Relaxed structures from a DFT study of Sb on S's site in free-standing monolayer 1T-HfS2

They can include metastable forms and reference structures, such as a clean host or a free molecule. Learned potentials proposed many of the starting structures, and made any amorphous part.

A slab (Hf36S71Sb, charge +2, net moment 1 μB), relaxed in r2SCAN+rVV10:
108
Lattice="21.7999 0 0 -10.8999 18.8793 0 0 0 19" pbc="T T F"
S 1.875 1.076 7.637
S 19.941 1.104 7.663
S 10.933 16.612 7.699
S 5.538 1.09 7.799
S 0 4.168 7.81
S 3.739 4.257 7.79
S 18.045 4.284 7.812
S 7.253 16.739 7.795
S 9.111 1.072 7.924
S 12.706 1.081 7.933
S 16.299 1.093 7.852
S 7.337 4.239 7.926
S -1.848 7.343 7.949
S 1.834 7.337 7.914
S 1.808 13.613 7.932
S 5.453 13.593 7.91
S 9.103 13.561 7.928
S -7.292 16.742 7.882
S -3.631 16.765 7.911
S -0.006 16.779 7.923
S 3.613 16.774 7.878
S 10.925 4.23 7.994
S 14.519 4.234 7.989
S 5.479 7.346 7.962
S 9.117 7.355 8.022
S 16.33 7.359 8.03
S -3.659 10.476 8.012
S -0.009 10.474 7.954
S 3.644 10.465 7.952
S 7.291 10.459 7.986
S 10.922 10.476 8.047
S -5.473 13.603 7.996
S -1.83 13.614 7.958
S 12.724 13.58 7.982
S 12.727 7.361 8.062
S 14.525 10.49 8.064
Hf 10.875 18.782 8.78
Hf 1.947 3.19 9.035
Hf 19.806 3.238 9.02
Hf 3.722 0.037 9.105
Hf 7.236 18.857 9.174
Hf 5.526 3.173 9.287
Hf 0.009 6.288 9.302
Hf 12.704 15.643 9.289
Hf 1.812 15.721 9.347
Hf 5.433 15.717 9.284
Hf 9.051 15.7 9.255
Hf -3.59 18.875 9.324
Hf 3.623 18.861 9.309
Hf 12.703 3.147 9.421
Hf 16.285 3.133 9.381
Hf 9.109 3.15 9.398
Hf -3.654 6.345 9.435
Hf 3.661 6.324 9.369
Hf 7.291 6.307 9.428
Hf -1.805 9.444 9.401
Hf 1.816 9.436 9.373
Hf 5.458 9.446 9.409
Hf -3.623 12.589 9.421
Hf 0.003 12.582 9.39
Hf 3.627 12.577 9.368
Hf 7.255 12.576 9.378
Hf -5.435 15.737 9.358
Hf -1.809 15.726 9.363
Hf 0.014 18.872 9.361
Hf 10.91 6.298 9.485
Hf 14.526 6.298 9.494
Hf 9.086 9.432 9.472
Hf 12.717 9.437 9.523
Hf -5.455 9.451 9.485
Hf -7.248 12.574 9.5
Hf 10.877 12.557 9.467
S 9.174 17.915 10.508
S 3.614 2.085 10.609
S 18.293 2.078 10.627
S -9.2 18.117 10.614
S -1.777 5.087 10.691
S 1.802 5.097 10.675
S 7.282 14.733 10.743
S 5.511 17.845 10.692
S -5.511 17.895 10.698
S 7.244 2.089 10.772
S 10.903 2.074 10.835
S 14.564 2.056 10.813
S 5.434 5.203 10.789
S 0.014 8.321 10.796
S 3.62 8.357 10.824
S -1.802 11.529 10.843
S 1.822 11.522 10.814
S 5.444 11.547 10.826
S -3.645 14.718 10.82
S 0.006 14.691 10.805
S 3.656 14.699 10.769
S -7.311 14.773 10.816
S 10.883 14.773 10.768
S -1.828 17.837 10.789
S 1.84 17.825 10.779
S 9.073 5.221 10.872
S 12.723 5.215 10.904
S 16.387 5.197 10.852
S -3.597 8.369 10.883
S 7.249 8.385 10.875
S 10.888 8.389 10.931
S 14.551 8.386 10.937
S -5.43 11.557 10.911
S 9.056 11.566 10.879
S 12.705 11.57 10.923
Sb 0.541 1.402 11.363

A slab (Hf36S71Sb, net moment 1 μB), relaxed in r2SCAN+rVV10:
108
Lattice="21.7999 0 0 -10.8999 18.8793 0 0 0 19" pbc="T T F"
S 3.636 10.49 7.747
S 5.45 13.632 7.747
S 7.261 16.78 7.75
S 19.983 1.046 7.773
S 1.796 1.061 7.79
S 5.445 1.056 7.78
S 9.079 1.055 7.784
S 12.712 1.057 7.782
S 16.348 1.056 7.782
S 0.003 4.194 7.776
S 3.666 4.212 7.764
S 7.276 4.193 7.784
S 10.907 4.196 7.796
S 14.542 4.196 7.805
S 18.167 4.197 7.797
S -1.825 7.338 7.79
S 1.814 7.348 7.75
S 5.469 7.349 7.758
S 9.098 7.337 7.782
S 12.729 7.337 7.805
S 16.358 7.334 7.811
S -3.643 10.486 7.79
S -0.01 10.491 7.762
S 7.28 10.482 7.76
S 10.914 10.481 7.785
S 14.538 10.483 7.802
S -5.457 13.633 7.79
S -1.828 13.638 7.773
S 1.809 13.638 7.755
S 9.088 13.616 7.761
S 12.724 13.632 7.791
S 10.902 16.749 7.767
S -7.276 16.781 7.785
S -3.643 16.785 7.779
S -0.01 16.788 7.77
S 3.626 16.786 7.758
Hf 3.63 0.005 9.211
Hf 7.262 0.003 9.217
Hf 10.897 0 9.215
Hf 9.082 3.148 9.228
Hf 12.717 3.145 9.234
Hf 16.35 3.136 9.241
Hf 19.978 3.144 9.178
Hf 1.837 3.187 9.169
Hf 5.452 3.156 9.225
Hf 0.017 6.31 9.217
Hf 3.64 6.307 9.19
Hf 7.272 6.298 9.211
Hf 10.905 6.293 9.234
Hf -5.448 9.438 9.241
Hf -1.814 9.444 9.212
Hf 1.823 9.447 9.186
Hf 5.454 9.443 9.189
Hf 9.085 9.439 9.212
Hf 12.719 9.437 9.238
Hf -7.268 12.586 9.236
Hf -3.635 12.588 9.222
Hf -0.002 12.589 9.197
Hf 3.633 12.586 9.185
Hf 7.268 12.586 9.19
Hf 10.896 12.581 9.216
Hf -5.456 15.736 9.22
Hf -1.821 15.735 9.21
Hf 1.813 15.732 9.194
Hf 5.446 15.724 9.185
Hf 9.074 15.728 9.192
Hf 12.708 15.726 9.231
Hf 10.877 18.847 9.172
Hf 3.63 18.875 9.204
Hf 7.258 18.86 9.217
Hf -3.622 6.295 9.251
Hf 14.54 6.29 9.25
S 3.624 2.1 10.648
S 1.835 5.289 10.632
S 5.449 5.259 10.645
S 0.013 8.404 10.642
S 3.638 8.406 10.626
S 7.264 8.398 10.643
S -1.809 11.542 10.647
S 1.82 11.54 10.626
S 5.446 11.54 10.624
S 9.075 11.539 10.645
S 0.001 14.684 10.637
S 3.631 14.68 10.625
S 7.253 14.674 10.627
S 10.886 14.681 10.649
S 1.816 17.823 10.642
S 5.442 17.814 10.638
S 9.052 17.796 10.632
S 7.263 2.097 10.661
S 10.9 2.091 10.663
S 14.536 2.082 10.664
S 18.187 2.081 10.651
S -1.787 5.223 10.655
S 9.08 5.247 10.662
S 12.717 5.239 10.677
S 16.36 5.235 10.68
S -3.618 8.395 10.673
S 10.895 8.393 10.665
S 14.537 8.391 10.68
S -5.445 11.54 10.67
S 12.711 11.539 10.666
S -7.269 14.689 10.666
S -3.633 14.689 10.654
S -9.096 17.847 10.65
S -5.458 17.836 10.652
S -1.821 17.83 10.65
Sb 0.062 2.071 11.253

A slab (Hf36S71Sb, net moment 1 μB), relaxed in r2SCAN+rVV10:
108
Lattice="21.7999 0 0 -10.8999 18.8793 0 0 0 19" pbc="T T F"
S 19.993 1.05 7.781
S 1.796 1.058 7.786
S 5.443 1.061 7.788
S 9.08 1.056 7.788
S 12.718 1.056 7.788
S 16.355 1.058 7.791
S 0.002 4.202 7.767
S 3.653 4.206 7.773
S 7.263 4.188 7.796
S 10.904 4.19 7.797
S 14.548 4.187 7.804
S 18.167 4.195 7.788
S -1.821 7.346 7.768
S 5.463 7.345 7.768
S 9.09 7.33 7.783
S 12.724 7.329 7.791
S 16.352 7.335 7.787
S 1.819 7.353 7.752
S -3.64 10.491 7.766
S -0.002 10.497 7.754
S 3.639 10.493 7.754
S 7.274 10.479 7.764
S 10.906 10.474 7.771
S 14.535 10.48 7.777
S -5.454 13.636 7.769
S -1.822 13.643 7.762
S 1.816 13.642 7.758
S 5.451 13.634 7.756
S 9.082 13.614 7.757
S 12.722 13.622 7.768
S 10.9 16.738 7.756
S -7.271 16.781 7.767
S -3.638 16.79 7.772
S -0.003 16.791 7.771
S 3.632 16.789 7.766
S 7.263 16.779 7.755
Hf 7.26 0.001 9.216
Hf 10.899 0 9.218
Hf 9.081 3.147 9.234
Hf 12.719 3.145 9.236
Hf 16.355 3.14 9.249
Hf -1.816 3.162 9.175
Hf 1.824 3.183 9.168
Hf 5.445 3.151 9.241
Hf -3.62 6.302 9.226
Hf 0.011 6.316 9.21
Hf 3.632 6.307 9.202
Hf 7.267 6.296 9.22
Hf 10.903 6.291 9.229
Hf 14.541 6.291 9.234
Hf -5.448 9.44 9.213
Hf -1.815 9.448 9.194
Hf 5.452 9.441 9.198
Hf 9.084 9.436 9.209
Hf 12.719 9.435 9.217
Hf 1.82 9.451 9.186
Hf -3.635 12.589 9.203
Hf 0 12.593 9.193
Hf 3.635 12.588 9.194
Hf 7.269 12.584 9.195
Hf 10.898 12.577 9.2
Hf 14.532 12.584 9.21
Hf -5.455 15.732 9.205
Hf -1.82 15.736 9.204
Hf 1.816 15.734 9.2
Hf 5.451 15.726 9.196
Hf 9.081 15.722 9.194
Hf 12.711 15.72 9.208
Hf 10.89 18.835 9.17
Hf -7.274 18.872 9.208
Hf 3.637 18.875 9.213
Hf 7.27 18.86 9.214
S -1.798 5.251 10.641
S 1.82 5.284 10.631
S -3.622 8.401 10.649
S 0.005 8.411 10.635
S 3.632 8.407 10.633
S 7.264 8.396 10.648
S -5.446 11.539 10.645
S -1.814 11.544 10.634
S 1.816 11.543 10.628
S 5.447 11.539 10.632
S 9.082 11.535 10.64
S 12.716 11.535 10.646
S -7.266 14.679 10.645
S -3.635 14.686 10.64
S -0.001 14.685 10.636
S 3.633 14.683 10.633
S 7.26 14.672 10.633
S 10.895 14.671 10.638
S -9.079 17.817 10.64
S -5.458 17.828 10.647
S -1.821 17.828 10.649
S 1.818 17.825 10.648
S 5.451 17.818 10.645
S 9.059 17.791 10.634
S 3.596 2.096 10.653
S 7.258 2.093 10.667
S 10.9 2.093 10.666
S 14.541 2.087 10.67
S 18.212 2.088 10.656
S 9.081 5.246 10.664
S 12.721 5.243 10.669
S 16.364 5.246 10.668
S 5.442 5.257 10.655
S 10.9 8.392 10.656
S 14.54 8.394 10.659
Sb 0.042 2.036 11.248

A slab (Hf36S71Sb, net moment 3 μB), relaxed in r2SCAN+rVV10:
108
Lattice="21.7999 0 0 -10.8999 18.8793 0 0 0 19" pbc="T T F"
S 1.825 1.044 7.72
S 19.977 1.044 7.719
S 0.001 4.204 7.72
S 3.701 4.234 7.745
S 18.101 4.233 7.742
S 10.901 16.704 7.746
S 5.471 1.063 7.804
S 9.091 1.063 7.848
S 12.711 1.062 7.848
S 16.331 1.062 7.803
S -1.837 7.353 7.804
S 1.84 7.353 7.807
S -3.648 10.487 7.848
S 0.002 10.491 7.824
S -5.458 13.621 7.849
S -1.819 13.632 7.841
S 1.823 13.632 7.843
S -7.268 16.757 7.805
S -3.63 16.779 7.822
S 0.002 16.785 7.841
S 3.632 16.779 7.823
S 7.27 16.756 7.806
S 7.283 4.21 7.861
S 10.901 4.208 7.872
S 14.519 4.209 7.858
S 5.471 7.349 7.863
S 9.09 7.346 7.896
S 12.711 7.346 7.894
S 16.331 7.348 7.858
S 3.65 10.487 7.853
S 7.279 10.482 7.876
S 10.9 10.482 7.897
S 14.522 10.482 7.873
S 5.46 13.621 7.853
S 9.089 13.614 7.864
S 12.712 13.614 7.862
Hf 1.891 3.189 9.04
Hf 19.909 3.19 9.038
Hf 10.901 18.794 9.039
Hf 0.001 6.309 9.196
Hf -7.253 18.871 9.196
Hf 7.255 18.872 9.194
Hf 5.476 3.143 9.271
Hf 9.09 3.147 9.306
Hf 12.71 3.147 9.304
Hf 16.324 3.144 9.269
Hf -3.643 6.317 9.269
Hf 3.646 6.316 9.273
Hf 7.275 6.296 9.323
Hf 10.901 6.296 9.338
Hf 14.528 6.297 9.319
Hf -5.454 9.445 9.305
Hf -1.815 9.447 9.26
Hf 1.817 9.446 9.263
Hf 5.456 9.445 9.31
Hf 9.087 9.438 9.34
Hf 12.715 9.438 9.338
Hf -7.263 12.58 9.306
Hf -3.631 12.587 9.283
Hf 0.001 12.588 9.276
Hf 3.633 12.587 9.288
Hf 7.266 12.58 9.31
Hf 10.901 12.578 9.324
Hf -9.068 15.711 9.273
Hf -5.443 15.73 9.26
Hf -1.814 15.731 9.273
Hf 1.816 15.731 9.275
Hf 5.445 15.73 9.263
Hf 9.07 15.712 9.274
Hf -3.627 18.875 9.26
Hf 0.001 18.877 9.283
Hf 3.629 18.875 9.259
S 3.561 2.104 10.618
S 18.241 2.105 10.616
S -1.786 5.177 10.616
S 1.787 5.176 10.618
S -9.125 17.891 10.619
S 9.127 17.891 10.618
S 7.245 2.087 10.725
S 10.901 2.087 10.737
S 14.557 2.088 10.724
S 5.426 5.229 10.718
S 16.375 5.23 10.714
S -3.613 8.376 10.725
S 0 8.356 10.679
S 3.614 8.375 10.729
S -5.44 11.542 10.737
S -1.812 11.529 10.711
S 1.813 11.529 10.714
S 5.442 11.543 10.742
S -7.268 14.708 10.726
S -3.638 14.691 10.711
S 0 14.684 10.718
S 3.639 14.692 10.713
S 7.271 14.709 10.729
S 10.901 14.713 10.719
S -5.478 17.847 10.677
S -1.825 17.831 10.71
S 1.827 17.832 10.711
S 5.48 17.848 10.677
S 9.077 5.233 10.76
S 12.726 5.233 10.758
S 7.255 8.388 10.763
S 10.902 8.39 10.785
S 14.548 8.388 10.759
S 9.08 11.549 10.763
S 12.724 11.549 10.761
Sb 0.003 2.095 11.281

A slab (Hf36S71Sb, charge +1, net moment 2 μB), relaxed in r2SCAN+rVV10:
108
Lattice="21.7999 0 0 -10.8999 18.8793 0 0 0 19" pbc="T T F"
S 1.821 1.046 7.715
S 19.981 1.047 7.718
S 0 4.198 7.719
S 5.472 1.066 7.809
S 16.33 1.067 7.811
S 3.707 4.236 7.765
S 18.095 4.237 7.766
S -1.842 7.35 7.813
S 1.844 7.35 7.812
S 0.001 10.489 7.831
S -1.821 13.63 7.842
S 1.823 13.63 7.842
S 10.901 16.696 7.764
S -7.27 16.753 7.81
S -3.631 16.779 7.829
S 0.001 16.787 7.841
S 3.633 16.78 7.83
S 7.273 16.753 7.81
S 9.092 1.068 7.858
S 12.71 1.068 7.858
S 7.286 4.212 7.878
S 10.901 4.213 7.902
S 14.516 4.212 7.88
S 5.474 7.348 7.88
S 9.093 7.346 7.923
S 12.71 7.346 7.924
S 16.327 7.348 7.881
S -3.653 10.484 7.86
S 3.655 10.484 7.86
S 7.283 10.478 7.903
S 10.901 10.478 7.924
S 14.519 10.478 7.903
S -5.462 13.617 7.859
S 5.464 13.618 7.859
S 9.09 13.61 7.879
S 12.712 13.61 7.879
Hf 1.889 3.187 9.034
Hf 19.909 3.188 9.037
Hf 10.903 18.798 9.034
Hf 0.003 6.311 9.197
Hf -7.248 18.868 9.195
Hf 7.252 18.869 9.195
Hf 5.477 3.142 9.283
Hf 9.091 3.147 9.324
Hf 12.709 3.146 9.325
Hf 16.321 3.143 9.284
Hf -3.644 6.318 9.286
Hf 3.648 6.318 9.286
Hf 7.276 6.296 9.345
Hf 14.527 6.297 9.347
Hf -5.454 9.445 9.326
Hf -1.815 9.448 9.265
Hf 1.816 9.448 9.264
Hf 5.456 9.445 9.326
Hf -7.263 12.58 9.326
Hf -3.63 12.586 9.29
Hf 0.001 12.589 9.273
Hf 3.632 12.587 9.29
Hf 7.265 12.58 9.325
Hf 10.9 12.577 9.345
Hf -9.068 15.709 9.281
Hf -5.44 15.728 9.262
Hf -1.812 15.73 9.272
Hf 1.815 15.73 9.272
Hf 5.442 15.728 9.263
Hf 9.069 15.711 9.283
Hf -3.624 18.872 9.262
Hf 0.001 18.876 9.288
Hf 3.627 18.873 9.263
Hf 10.901 6.295 9.367
Hf 9.086 9.438 9.368
Hf 12.715 9.438 9.368
S 3.556 2.101 10.617
S 18.246 2.102 10.618
S -1.781 5.172 10.619
S 1.782 5.171 10.619
S -9.125 17.896 10.617
S 9.128 17.896 10.617
S 7.244 2.081 10.728
S 14.557 2.081 10.729
S 5.42 5.225 10.732
S 16.381 5.225 10.733
S -3.608 8.378 10.731
S 0.001 8.357 10.68
S 3.61 8.377 10.73
S -1.808 11.529 10.714
S 1.811 11.529 10.713
S -7.264 14.711 10.728
S -3.635 14.693 10.712
S 0.001 14.683 10.71
S 3.638 14.693 10.713
S 7.266 14.711 10.728
S 10.901 14.719 10.731
S -5.477 17.846 10.678
S -1.826 17.827 10.712
S 1.828 17.827 10.712
S 5.48 17.846 10.678
S 10.901 2.081 10.751
S 9.075 5.229 10.783
S 12.727 5.229 10.784
S 7.251 8.388 10.783
S 10.901 8.39 10.806
S 14.551 8.389 10.784
S -5.436 11.544 10.753
S 5.438 11.544 10.752
S 9.077 11.552 10.783
S 12.724 11.552 10.784
Sb 0.005 2.094 11.285

A slab (Hf36S71Sb, charge +1), relaxed in r2SCAN+rVV10:
108
Lattice="21.7999 0 0 -10.8999 18.8793 0 0 0 19" pbc="T T F"
S 1.87 1.098 7.703
S 19.914 1.108 7.707
S 5.514 1.07 7.809
S 3.715 4.246 7.831
S 7.234 16.741 7.77
S 10.945 16.653 7.765
S 9.101 1.06 7.897
S 12.7 1.078 7.903
S 16.297 1.09 7.852
S 0.01 4.166 7.901
S 7.356 4.242 7.878
S 18.11 4.252 7.9
S 1.814 7.331 7.929
S 5.475 7.353 7.919
S 3.627 10.461 7.927
S 7.294 10.46 7.942
S 1.789 13.605 7.916
S 5.439 13.588 7.87
S 9.112 13.562 7.906
S -3.651 16.762 7.932
S -0.025 16.773 7.909
S 3.597 16.771 7.851
S 10.946 4.234 7.953
S 14.544 4.235 7.983
S -1.84 7.328 8.008
S 9.136 7.368 7.968
S 12.754 7.373 8.044
S -3.655 10.476 8.046
S -0.022 10.465 7.971
S 10.944 10.496 8.029
S -5.48 13.616 8.038
S -1.847 13.611 7.973
S 12.735 13.627 8.025
S -7.305 16.765 7.953
S 16.363 7.353 8.061
S 14.542 10.509 8.087
Hf 10.848 18.839 8.882
Hf 3.694 0.071 9.193
Hf 1.907 3.161 9.195
Hf 5.49 3.178 9.25
Hf 19.863 3.178 9.16
Hf 9.043 15.726 9.238
Hf 7.226 18.834 9.205
Hf 7.298 0.017 9.332
Hf 10.907 0 9.34
Hf 9.093 3.156 9.349
Hf 3.624 12.57 9.341
Hf 7.258 12.583 9.333
Hf 1.802 15.72 9.324
Hf 5.424 15.708 9.252
Hf 3.618 18.861 9.286
Hf 12.704 3.146 9.389
Hf 16.305 3.118 9.391
Hf 0.029 6.277 9.37
Hf 3.673 6.302 9.351
Hf 7.297 6.303 9.36
Hf 10.918 6.298 9.435
Hf -1.803 9.435 9.439
Hf 1.823 9.426 9.379
Hf 5.461 9.441 9.369
Hf 9.088 9.436 9.424
Hf -0.002 12.579 9.393
Hf -1.821 15.734 9.371
Hf 12.686 15.682 9.362
Hf -5.449 15.761 9.404
Hf -3.635 6.315 9.489
Hf 14.537 6.289 9.488
Hf -5.45 9.446 9.513
Hf 12.719 9.443 9.515
Hf -7.253 12.59 9.537
Hf -3.629 12.596 9.453
Hf 10.871 12.574 9.46
S 9.089 17.852 10.541
S 18.24 2.038 10.685
S 3.739 2.101 10.67
S 7.279 2.109 10.749
S 1.842 5.166 10.743
S 3.646 14.692 10.741
S 7.256 14.713 10.712
S 5.469 17.816 10.685
S -5.489 17.905 10.744
S -9.249 18.237 10.707
S 14.546 2.046 10.798
S 10.906 2.082 10.798
S -1.763 5.089 10.783
S 5.473 5.225 10.761
S 9.08 5.233 10.82
S 0.029 8.343 10.834
S 3.645 8.369 10.804
S 7.262 8.386 10.824
S 1.829 11.528 10.807
S 5.446 11.545 10.785
S 9.045 11.562 10.848
S -3.637 14.724 10.847
S 0.007 14.694 10.799
S 10.851 14.769 10.79
S -1.821 17.847 10.784
S 1.829 17.822 10.755
S 12.715 5.214 10.877
S 16.372 5.187 10.877
S -3.598 8.369 10.921
S 10.882 8.386 10.896
S 14.542 8.381 10.941
S -1.797 11.537 10.867
S -5.433 11.558 10.942
S 12.69 11.567 10.93
S -7.316 14.782 10.87
Sb 0.409 1.611 11.297

A slab (Hf36S71Sb, charge +1, net moment 2 μB), relaxed in HSE06:
108
Lattice="21.8967 0 0 -10.9484 18.9631 0 0 0 19" pbc="T T F"
S 1.83 1.051 7.707
S 20.069 1.051 7.708
S 0.001 4.217 7.709
S 5.498 1.07 7.808
S 16.401 1.07 7.809
S 3.728 4.258 7.755
S 18.171 4.258 7.755
S -1.849 7.385 7.809
S 1.851 7.385 7.809
S 0.001 10.538 7.835
S -1.828 13.693 7.849
S 1.829 13.693 7.849
S -7.301 16.828 7.808
S 7.303 16.828 7.808
S 10.949 16.767 7.754
S -3.645 16.854 7.834
S 0.001 16.86 7.848
S 3.647 16.854 7.834
S 9.132 1.069 7.857
S 12.766 1.069 7.857
S 7.317 4.228 7.87
S 10.949 4.228 7.89
S 14.581 4.228 7.87
S 5.496 7.382 7.87
S 9.131 7.378 7.907
S 12.767 7.378 7.907
S 16.402 7.382 7.87
S -3.666 10.533 7.858
S 3.668 10.533 7.858
S 7.312 10.527 7.89
S 10.949 10.527 7.907
S 14.586 10.527 7.89
S -5.483 13.681 7.857
S 5.485 13.681 7.857
S 9.128 13.673 7.87
S 12.77 13.673 7.87
Hf 1.903 3.206 9.017
Hf 19.994 3.205 9.017
Hf 10.949 18.874 9.016
Hf 0.002 6.337 9.189
Hf -7.284 18.954 9.188
Hf 7.285 18.955 9.188
Hf 5.504 3.157 9.274
Hf 9.132 3.161 9.313
Hf 12.765 3.161 9.312
Hf 16.392 3.157 9.275
Hf -3.661 6.348 9.275
Hf 3.664 6.349 9.275
Hf 7.308 6.325 9.329
Hf 10.949 6.323 9.346
Hf 14.591 6.325 9.329
Hf -5.479 9.488 9.313
Hf -1.823 9.49 9.261
Hf 1.824 9.49 9.261
Hf 5.481 9.488 9.313
Hf 9.127 9.48 9.346
Hf 12.771 9.48 9.346
Hf -7.296 12.635 9.312
Hf -3.647 12.643 9.288
Hf 0.001 12.645 9.277
Hf 3.648 12.643 9.287
Hf 7.297 12.635 9.312
Hf 10.949 12.633 9.328
Hf -9.106 15.778 9.274
Hf -5.465 15.799 9.26
Hf -1.821 15.8 9.277
Hf 1.823 15.8 9.277
Hf 5.467 15.799 9.26
Hf 9.107 15.779 9.274
Hf -3.641 18.957 9.26
Hf 0.001 18.96 9.287
Hf 3.643 18.957 9.26
S 3.568 2.115 10.602
S 18.33 2.115 10.602
S -1.79 5.191 10.603
S 1.792 5.191 10.603
S -9.172 17.977 10.602
S 9.173 17.977 10.602
S 7.277 2.095 10.718
S 10.949 2.096 10.739
S 14.621 2.095 10.718
S 5.447 5.251 10.716
S 16.451 5.251 10.716
S -3.627 8.414 10.718
S 0.001 8.39 10.671
S 3.629 8.414 10.718
S -5.464 11.594 10.739
S -1.819 11.578 10.709
S 1.821 11.578 10.709
S 5.466 11.594 10.739
S 0.001 14.749 10.711
S -7.299 14.774 10.717
S -3.655 14.758 10.709
S 3.656 14.758 10.709
S 7.301 14.774 10.717
S 10.949 14.781 10.716
S -5.506 17.928 10.67
S -1.835 17.91 10.709
S 1.837 17.91 10.709
S 5.507 17.928 10.67
S 9.116 5.256 10.763
S 12.782 5.256 10.763
S 7.286 8.426 10.763
S 10.949 8.428 10.781
S 14.612 8.426 10.763
S 9.119 11.601 10.762
S 12.779 11.601 10.762
Sb 0.003 2.105 11.293

A slab (Hf36S71Sb, net moment 1 μB), relaxed in HSE06:
108
Lattice="21.8967 0 0 -10.9484 18.9631 0 0 0 19" pbc="T T F"
S 1.823 7.383 7.745
S 5.494 7.385 7.749
S 3.652 10.538 7.744
S 5.472 13.691 7.743
S 7.29 16.853 7.744
S 20.072 1.049 7.765
S 1.799 1.07 7.787
S 5.468 1.062 7.768
S 9.12 1.058 7.77
S 12.77 1.06 7.77
S 16.42 1.059 7.775
S 0.005 4.211 7.771
S 3.681 4.233 7.757
S 7.308 4.213 7.771
S 10.957 4.214 7.78
S 14.611 4.211 7.793
S 18.25 4.212 7.789
S -1.831 7.37 7.781
S 9.139 7.371 7.768
S 12.788 7.369 7.788
S 16.435 7.365 7.797
S -3.656 10.533 7.778
S -0.008 10.537 7.756
S 7.31 10.53 7.753
S 10.962 10.528 7.772
S 14.604 10.53 7.786
S -5.481 13.696 7.777
S -1.835 13.698 7.763
S 1.818 13.697 7.751
S 9.126 13.677 7.753
S 12.778 13.696 7.78
S 10.947 16.825 7.762
S -7.312 16.857 7.775
S -3.659 16.86 7.767
S -0.009 16.861 7.76
S 3.641 16.859 7.752
Hf 3.644 0.007 9.194
Hf 7.294 0.004 9.199
Hf 10.945 0 9.2
Hf 16.424 3.148 9.233
Hf 1.847 3.202 9.17
Hf 5.477 3.17 9.21
Hf 9.124 3.163 9.209
Hf 12.775 3.159 9.215
Hf 20.068 3.157 9.165
Hf -3.637 6.322 9.238
Hf 0.017 6.337 9.207
Hf 3.657 6.335 9.179
Hf 7.306 6.326 9.194
Hf 10.955 6.32 9.213
Hf 14.606 6.316 9.229
Hf -5.472 9.48 9.222
Hf -1.822 9.485 9.199
Hf 1.831 9.49 9.178
Hf 5.479 9.484 9.182
Hf 9.126 9.481 9.197
Hf 12.777 9.479 9.218
Hf -3.652 12.645 9.206
Hf -0.003 12.645 9.188
Hf 3.649 12.642 9.18
Hf 7.3 12.64 9.182
Hf 10.945 12.637 9.2
Hf 14.596 12.642 9.216
Hf -5.481 15.807 9.203
Hf -1.83 15.805 9.196
Hf 1.819 15.802 9.185
Hf 5.469 15.793 9.176
Hf 9.113 15.796 9.182
Hf 12.764 15.798 9.222
Hf 7.288 18.942 9.205
Hf 10.922 18.931 9.167
Hf 3.645 18.958 9.193
S 3.645 2.11 10.633
S 7.298 2.107 10.639
S 10.948 2.102 10.641
S 14.598 2.092 10.648
S 18.271 2.09 10.636
S -1.795 5.244 10.639
S 1.847 5.317 10.62
S 5.477 5.282 10.627
S 9.123 5.271 10.639
S 0.011 8.44 10.628
S 3.655 8.444 10.614
S 7.299 8.433 10.626
S 10.947 8.428 10.643
S -5.471 11.591 10.648
S -1.82 11.593 10.631
S 1.825 11.592 10.616
S 5.471 11.59 10.614
S 9.118 11.587 10.628
S 12.769 11.589 10.644
S 3.646 14.747 10.614
S 7.285 14.738 10.615
S 10.934 14.744 10.634
S -7.3 14.753 10.647
S -3.652 14.755 10.634
S -0.002 14.75 10.623
S -9.135 17.928 10.636
S -5.482 17.917 10.632
S -1.83 17.91 10.631
S 1.821 17.903 10.627
S 5.464 17.894 10.625
S 9.089 17.871 10.619
S 12.775 5.262 10.652
S 16.433 5.259 10.662
S -3.636 8.431 10.653
S 14.603 8.427 10.656
Sb 0.075 2.073 11.257
